Relaxed structures from a DFT study of Ni(tmeda)Cl adsorbed on Si-terminated NiSi2(111)

They can include metastable forms and reference structures, such as a clean host or a free molecule. Learned potentials proposed many of the starting structures, and made any amorphous part.

A slab (C6ClH16N2Ni49Si96), relaxed in rev-vdW-DF2 with the first 72 atoms held:
170
Lattice="13.3188 0 0 -6.6594 11.5344 0 0 0 30" pbc="T T F"
Si 2.22 0 6
Si 8.879 0 6
Si -1.11 1.922 6
Si 5.549 1.922 6
Si 2.22 3.845 6
Si 8.879 3.845 6
Si -1.11 5.767 6
Si 5.55 5.767 6
Si -4.44 7.69 6
Si 2.22 7.69 6
Si -1.11 9.612 6
Si 5.55 9.612 6
Ni 4.44 0 6.785
Ni 11.099 0 6.785
Ni 1.11 1.922 6.785
Ni 7.769 1.922 6.785
Ni -2.22 3.845 6.785
Ni 4.44 3.845 6.785
Ni 1.11 5.767 6.785
Ni 7.769 5.767 6.785
Ni -2.22 7.69 6.785
Ni 4.44 7.69 6.785
Ni -5.549 9.612 6.785
Ni 1.11 9.612 6.785
Si 0 0 7.57
Si 6.659 0 7.57
Si 3.33 1.922 7.57
Si 9.989 1.922 7.57
Si 0 3.845 7.57
Si 6.659 3.845 7.57
Si -3.33 5.767 7.57
Si 3.33 5.767 7.57
Si 0 7.69 7.57
Si 6.659 7.69 7.57
Si -3.33 9.612 7.57
Si 3.33 9.612 7.57
Si 4.44 0 9.139
Si 11.099 0 9.139
Si 1.11 1.922 9.139
Si 7.769 1.922 9.139
Si -2.22 3.845 9.139
Si 4.44 3.845 9.139
Si 1.11 5.767 9.139
Si 7.769 5.767 9.139
Si -2.22 7.69 9.139
Si 4.44 7.69 9.139
Si -5.549 9.612 9.139
Si 1.11 9.612 9.139
Ni 0 0 9.924
Ni 6.659 0 9.924
Ni 3.33 1.922 9.924
Ni 9.989 1.922 9.924
Ni 0 3.845 9.924
Ni 6.659 3.845 9.924
Ni -3.33 5.767 9.924
Ni 3.33 5.767 9.924
Ni 0 7.69 9.924
Ni 6.659 7.69 9.924
Ni -3.33 9.612 9.924
Ni 3.33 9.612 9.924
Si 2.22 0 10.709
Si 8.879 0 10.709
Si -1.11 1.922 10.709
Si 5.549 1.922 10.709
Si 2.22 3.845 10.709
Si 8.879 3.845 10.709
Si -1.11 5.767 10.709
Si 5.55 5.767 10.709
Si -4.44 7.69 10.709
Si 2.22 7.69 10.709
Si -1.11 9.612 10.709
Si 5.55 9.612 10.709
Si -0.001 0.009 12.282
Si 3.333 1.929 12.278
Si 9.989 1.938 12.281
Si -0.009 3.86 12.269
Si 6.673 3.858 12.279
Si -3.317 5.78 12.284
Si 3.33 5.788 12.277
Si 0.012 7.7 12.285
Si 6.669 7.706 12.276
Si -3.323 9.617 12.28
Si 3.336 9.625 12.285
Si 0.015 11.532 12.269
Ni 5.571 1.911 13.03
Ni 2.199 3.861 13.031
Ni 5.557 5.79 13.04
Ni 2.223 0.005 13.06
Ni 8.881 0.016 13.081
Ni -1.112 1.936 13.065
Ni 8.882 3.863 13.078
Ni -1.092 5.779 13.086
Ni -4.43 7.694 13.068
Ni 2.231 7.702 13.084
Ni -1.105 9.62 13.073
Ni 5.55 9.619 13.074
Si 4.436 3.844 13.745
Si 1.111 1.933 13.834
Si 4.443 0.008 13.85
Si 11.101 0.005 13.858
Si 7.772 1.937 13.872
Si -2.222 3.855 13.865
Si 1.125 5.777 13.889
Si 7.763 5.783 13.876
Si -2.217 7.693 13.865
Si 4.449 7.692 13.886
Si -5.548 9.611 13.858
Si 1.115 9.615 13.866
Si -1.11 1.937 15.442
Si 5.587 1.899 15.402
Si 2.189 3.873 15.411
Si 5.532 5.755 15.415
Si -4.449 11.515 15.441
Si 8.868 0.025 15.466
Si 8.882 3.876 15.472
Si -1.074 5.772 15.476
Si -4.423 7.685 15.459
Si 2.253 7.692 15.488
Si -1.107 9.625 15.454
Si 5.542 9.613 15.469
Ni 4.405 3.785 15.966
Ni 1.119 1.929 16.129
Ni 4.434 0.017 16.16
Ni 11.095 0.009 16.167
Ni 7.766 1.966 16.197
Ni -2.203 3.859 16.174
Ni 1.166 5.779 16.221
Ni 7.743 5.785 16.198
Ni -2.206 7.69 16.177
Ni 4.468 7.665 16.217
Ni 1.108 9.633 16.17
Ni 7.766 9.594 16.167
Si 0.019 0.029 16.871
Si 6.65 0.027 16.929
Si 9.99 1.938 16.897
Si 3.342 1.958 16.877
Si 0.027 3.846 16.927
Si 6.536 3.883 16.932
Si 9.973 5.772 16.921
Si 0.018 7.695 16.899
Si -3.325 9.634 16.896
Si 3.333 9.603 16.905
Si 6.671 7.699 16.991
Si 3.466 5.644 17.054
Ni 4.723 4.017 18.325
H 6.613 10.005 19.008
Cl 3.272 2.163 19.089
H 5.011 9.213 19.123
H 7.239 5.307 19.209
H 4.955 6.686 19.155
N 6.67 7.898 19.181
H -4.736 8.768 19.238
H 8.59 6.993 19.361
C 6.045 9.203 19.495
H 7.185 3.011 19.732
C 8.065 7.904 19.677
C 5.829 6.84 19.815
C 6.548 5.516 20.039
N 5.603 4.372 20.116
H 5.732 2.286 20.472
C 6.39 3.163 20.474
H 6.048 9.359 20.588
H 5.465 7.24 20.778
H 8.078 7.991 20.777
H 3.927 5.432 20.89
H 7.134 5.552 20.98
C 4.587 4.602 21.17
H 3.976 3.698 21.278
H 6.841 3.288 21.477
H 5.077 4.827 22.137
